Relaxed structures: Pm-3n Nb3Ge(111) on P63/mmc BN(0001)

1 cell of Nb3Ge(111) on 9 of BN(0001), with [01-1] along [11-20]; the film is strained by +3.4% and +3.4% in the plane and −2.7% along its normal. The learned potential PET-MAD placed the film on the substrate, for up to three pairs of terminations. DFT then relaxed up to 6 Å on each side of the interface, with the rest of the substrate held and the rest of the film rigid, and the same atoms of each slab alone.

The interface (54 B, 8 Ge, 54 N and 24 Nb atoms), relaxed in r2SCAN+rVV10:
140
Lattice="7.5069 0 0 -3.7534 6.5011 0 0 0 43.2" pbc="T T F"
N 1.268 0.723 6.811
N 3.77 0.723 6.811
N 6.272 0.723 6.811
B 0.017 1.445 6.811
B 2.519 1.445 6.811
B 5.021 1.445 6.811
N 0.016 2.89 6.811
N 2.519 2.89 6.811
N 5.021 2.89 6.811
B -1.234 3.612 6.811
B 1.268 3.612 6.811
B 3.77 3.612 6.811
N -1.235 5.057 6.811
N 1.268 5.057 6.811
N 3.77 5.057 6.811
B -2.486 5.779 6.811
B 0.017 5.779 6.811
B 2.519 5.779 6.811
B 1.242 0.713 10.134
B 3.744 0.713 10.134
B 6.246 0.713 10.134
N -0.01 1.436 10.134
N 2.493 1.436 10.134
N 4.995 1.436 10.134
B -0.01 2.88 10.134
B 2.493 2.88 10.134
B 4.995 2.88 10.134
N -1.261 3.603 10.134
N 1.241 3.603 10.134
N 3.744 3.603 10.134
B -1.261 5.047 10.134
B 1.242 5.047 10.134
B 3.744 5.047 10.134
N -2.512 5.77 10.134
N -0.01 5.77 10.134
N 2.492 5.77 10.134
N 1.251 0.722 13.503
N 3.753 0.722 13.503
N 6.256 0.722 13.503
B 0 1.445 13.503
B 2.502 1.445 13.503
B 5.005 1.445 13.503
N 0 2.889 13.503
N 2.502 2.889 13.503
N 5.005 2.889 13.503
B -1.251 3.612 13.503
B 1.251 3.612 13.503
B 3.753 3.612 13.503
N -1.251 5.056 13.503
N 1.251 5.056 13.503
N 3.753 5.056 13.503
B -2.502 5.779 13.503
B 0 5.779 13.503
B 2.502 5.779 13.503
B 1.251 0.722 16.738
B 3.753 0.722 16.738
B 6.256 0.722 16.738
N 0 1.445 16.738
N 2.502 1.445 16.738
N 5.005 1.445 16.738
B 0 2.889 16.738
B 2.502 2.889 16.738
B 5.005 2.889 16.738
N -1.251 3.612 16.738
N 1.251 3.612 16.738
N 3.753 3.612 16.738
B -1.251 5.056 16.738
B 1.251 5.056 16.738
B 3.753 5.056 16.738
N -2.502 5.779 16.738
N 0 5.779 16.738
N 2.502 5.779 16.738
N 1.244 0.707 20.02
N 3.746 0.707 20.033
N 6.248 0.707 20.021
B -0.007 1.429 20.016
B 2.495 1.429 20.023
B 4.997 1.429 20.022
N -0.008 2.874 20.007
N 2.495 2.874 20.02
N 4.997 2.873 20.018
B -1.259 3.596 20.016
B 1.243 3.596 20.016
B 3.746 3.596 20.019
N -1.259 5.041 20.022
N 1.243 5.041 20.019
N 3.746 5.041 20.016
B -2.51 5.763 20.02
B -0.008 5.763 20.023
B 2.494 5.763 20.02
N -0.011 1.404 23.158
B -0.018 2.848 23.168
N -1.272 3.564 23.158
N 1.229 3.575 23.156
B 3.736 5.015 23.224
N 2.481 5.734 23.25
B 1.228 0.688 23.33
B 6.253 0.677 23.277
B 4.995 2.849 23.33
B 2.481 2.862 23.279
N 3.74 3.569 23.251
B -1.281 5.004 23.278
B 1.23 5.006 23.328
N -2.522 5.742 23.25
N 2.465 1.436 23.54
N 5.026 1.404 23.538
N -0.036 5.702 23.539
B 3.736 0.68 23.865
Nb 5.365 1.045 25.956
Nb 2.614 1.899 25.959
Nb -0.5 5.583 25.956
Ge -0.008 2.839 26.692
Nb 1.105 0.056 27.294
Nb 4.533 3.269 27.294
Nb 1.839 5.191 27.3
Ge 3.743 0.672 28.166
Nb 6.554 1.146 28.68
Nb 1.931 2.861 28.684
Nb -0.998 4.499 28.683
Ge 3.747 5.004 29.474
Nb 1.807 0.676 30.143
Nb 4.723 2.34 30.145
Nb 0.95 5.487 30.14
Ge -0.006 2.835 30.872
Nb 6.52 0.142 31.583
Nb 2.81 3.331 31.587
Nb -1.847 5.022 31.587
Ge 3.747 0.665 32.315
Nb 0.972 1.157 33.062
Nb 5.557 2.825 33.06
Nb 0.956 4.522 33.059
Ge 3.748 5.002 33.661
Nb 5.662 0.583 34.514
Nb 2.86 2.375 34.513
Nb -1.042 5.549 34.511
Ge -0.007 2.839 35.006
Nb 0.77 0.176 35.78
Nb 4.795 3.487 35.785
Nb 1.914 4.847 35.781
Ge 3.74 0.673 36.404

The strained slab of Pm-3n Nb3Ge(111) alone (8 Ge and 24 Nb atoms), relaxed in r2SCAN+rVV10:
32
Lattice="7.5069 0 0 -3.7534 6.5011 0 0 0 24" pbc="T T F"
Nb 5.405 0.961 6.808
Nb 2.682 1.95 6.804
Nb -0.571 5.595 6.804
Ge 0.002 2.834 7.432
Nb 1.115 0.055 8.092
Nb 4.535 3.257 8.098
Nb 1.845 5.19 8.095
Ge 3.751 0.665 8.974
Nb 6.554 1.147 9.456
Nb 1.937 2.85 9.459
Nb -0.984 4.5 9.455
Ge 3.753 5.002 10.27
Nb 1.81 0.67 10.944
Nb 4.728 2.342 10.946
Nb 0.959 5.485 10.944
Ge -0.001 2.832 11.664
Nb 6.525 0.139 12.376
Nb 2.815 3.328 12.379
Nb -1.842 5.019 12.379
Ge 3.753 0.662 13.107
Nb 0.977 1.153 13.854
Nb 5.562 2.822 13.852
Nb 0.961 4.519 13.851
Ge 3.753 4.999 14.453
Nb 5.667 0.58 15.306
Nb 2.866 2.372 15.305
Nb -1.036 5.546 15.304
Ge -0.001 2.836 15.799
Nb 0.776 0.173 16.573
Nb 4.8 3.484 16.577
Nb 1.919 4.844 16.573
Ge 3.746 0.67 17.196

The interface (54 B, 8 Ge, 54 N and 24 Nb atoms), relaxed in r2SCAN+rVV10:
140
Lattice="7.5069 0 0 -3.7534 6.5011 0 0 0 43.2" pbc="T T F"
N 1.268 0.723 7.003
N 3.77 0.723 7.003
N 6.272 0.723 7.003
B 0.017 1.445 7.004
B 2.519 1.445 7.004
B 5.021 1.445 7.004
N 0.016 2.89 7.003
N 2.519 2.89 7.003
N 5.021 2.89 7.003
B -1.234 3.612 7.004
B 1.268 3.612 7.004
B 3.77 3.612 7.004
N -1.235 5.057 7.003
N 1.268 5.057 7.003
N 3.77 5.057 7.003
B -2.486 5.779 7.004
B 0.017 5.779 7.004
B 2.519 5.779 7.004
B 1.242 0.713 10.327
B 3.744 0.713 10.327
B 6.246 0.713 10.327
N -0.01 1.436 10.327
N 2.493 1.436 10.327
N 4.995 1.436 10.327
B -0.01 2.88 10.327
B 2.493 2.88 10.327
B 4.995 2.88 10.327
N -1.261 3.603 10.327
N 1.241 3.603 10.327
N 3.744 3.603 10.327
B -1.261 5.047 10.327
B 1.242 5.047 10.327
B 3.744 5.047 10.327
N -2.512 5.77 10.327
N -0.01 5.77 10.327
N 2.492 5.77 10.327
N 1.251 0.722 13.695
N 3.753 0.722 13.695
N 6.256 0.722 13.695
B 0 1.445 13.695
B 2.502 1.445 13.695
B 5.005 1.445 13.695
N 0 2.889 13.695
N 2.502 2.889 13.695
N 5.005 2.889 13.695
B -1.251 3.612 13.695
B 1.251 3.612 13.695
B 3.753 3.612 13.695
N -1.251 5.056 13.695
N 1.251 5.056 13.695
N 3.753 5.056 13.695
B -2.502 5.779 13.695
B 0 5.779 13.695
B 2.502 5.779 13.695
B 1.251 0.722 16.931
B 3.753 0.722 16.931
B 6.256 0.722 16.931
N 0 1.445 16.931
N 2.502 1.445 16.931
N 5.005 1.445 16.931
B 0 2.889 16.931
B 2.502 2.889 16.931
B 5.005 2.889 16.931
N -1.251 3.612 16.931
N 1.251 3.612 16.931
N 3.753 3.612 16.931
B -1.251 5.056 16.931
B 1.251 5.056 16.931
B 3.753 5.056 16.931
N -2.502 5.779 16.931
N 0 5.779 16.931
N 2.502 5.779 16.931
N 1.229 0.708 20.195
N 3.731 0.707 20.204
N 6.234 0.707 20.201
B -0.022 1.429 20.2
B 2.48 1.43 20.199
B 4.982 1.43 20.204
N -0.022 2.874 20.207
N 2.479 2.875 20.201
N 4.983 2.874 20.201
B -1.273 3.597 20.207
B 1.229 3.597 20.207
B 3.731 3.596 20.205
N -1.273 5.042 20.204
N 1.229 5.042 20.219
N 3.731 5.042 20.205
B -2.525 5.764 20.201
B -0.022 5.764 20.207
B 2.48 5.764 20.206
B 1.212 0.691 23.436
N -0.041 1.407 23.412
N 2.459 1.418 23.411
N 4.974 1.397 23.37
B 4.965 2.858 23.376
N -1.281 3.596 23.372
N 3.696 3.581 23.371
N -2.535 5.749 23.413
B 3.714 0.702 23.503
B 6.222 0.685 23.533
B -0.049 2.852 23.503
B 2.455 2.855 23.532
B -1.289 5.033 23.533
B 3.724 5.02 23.503
N 1.191 3.543 23.819
N 2.504 5.747 23.819
N -0.06 5.783 23.821
B 1.211 5.024 24.134
Ge 4.957 2.848 26.104
Nb 0.686 3.473 26.308
Nb 2.81 5.34 26.309
Nb 0.133 6.247 26.312
Ge 1.207 0.68 27.174
Nb 5.798 1.096 27.787
Nb 3.02 2.996 27.786
Nb -1.446 4.45 27.788
Ge 1.207 5.016 28.603
Nb 3.147 0.684 29.178
Nb 0.233 2.359 29.175
Nb 3.993 5.494 29.172
Ge 4.96 2.845 29.938
Nb 5.942 0.18 30.64
Nb 2.157 3.328 30.64
Nb -0.733 5.03 30.637
Ge 1.204 0.678 31.35
Nb 4 1.175 32.062
Nb -0.628 2.848 32.062
Nb 3.987 4.505 32.06
Ge 1.204 5.01 32.762
Nb 6.79 0.646 33.558
Nb 2.138 2.355 33.557
Nb -1.563 5.532 33.56
Ge 4.959 2.846 34.039
Nb 4.115 0.237 35.001
Nb 0.133 3.42 34.995
Nb 3.109 4.877 34.998
Ge 1.205 0.684 35.566
Nb 6.019 1.497 36.213
Nb 3.256 2.598 36.211
Nb -1.92 4.444 36.212

The strained slab of Pm-3n Nb3Ge(111) alone (8 Ge and 24 Nb atoms), relaxed in r2SCAN+rVV10:
32
Lattice="7.5069 0 0 -3.7534 6.5011 0 0 0 24" pbc="T T F"
Ge 4.954 2.835 6.873
Nb 0.51 3.393 7.447
Nb 0.168 6.425 7.447
Nb 2.973 5.202 7.451
Ge 1.212 0.671 8.146
Nb 5.819 1.112 8.728
Nb 3.033 2.956 8.725
Nb -1.472 4.445 8.722
Ge 1.21 5.005 9.589
Nb 0.224 2.341 10.149
Nb 4.01 5.481 10.147
Nb 3.151 0.688 10.154
Ge 4.963 2.84 10.938
Nb 5.93 0.173 11.618
Nb 2.167 3.333 11.62
Nb -0.723 5.011 11.616
Ge 1.208 0.671 12.335
Nb 4.004 1.169 13.047
Nb -0.623 2.842 13.047
Nb 3.991 4.499 13.045
Ge 1.208 5.003 13.747
Nb 6.794 0.64 14.543
Nb 2.142 2.349 14.542
Nb -1.559 5.526 14.546
Ge 4.963 2.84 15.024
Nb 4.119 0.231 15.986
Nb 0.137 3.413 15.98
Nb 3.114 4.871 15.983
Ge 1.21 0.678 16.551
Nb 6.024 1.491 17.198
Nb 3.26 2.592 17.196
Nb -1.915 4.438 17.197
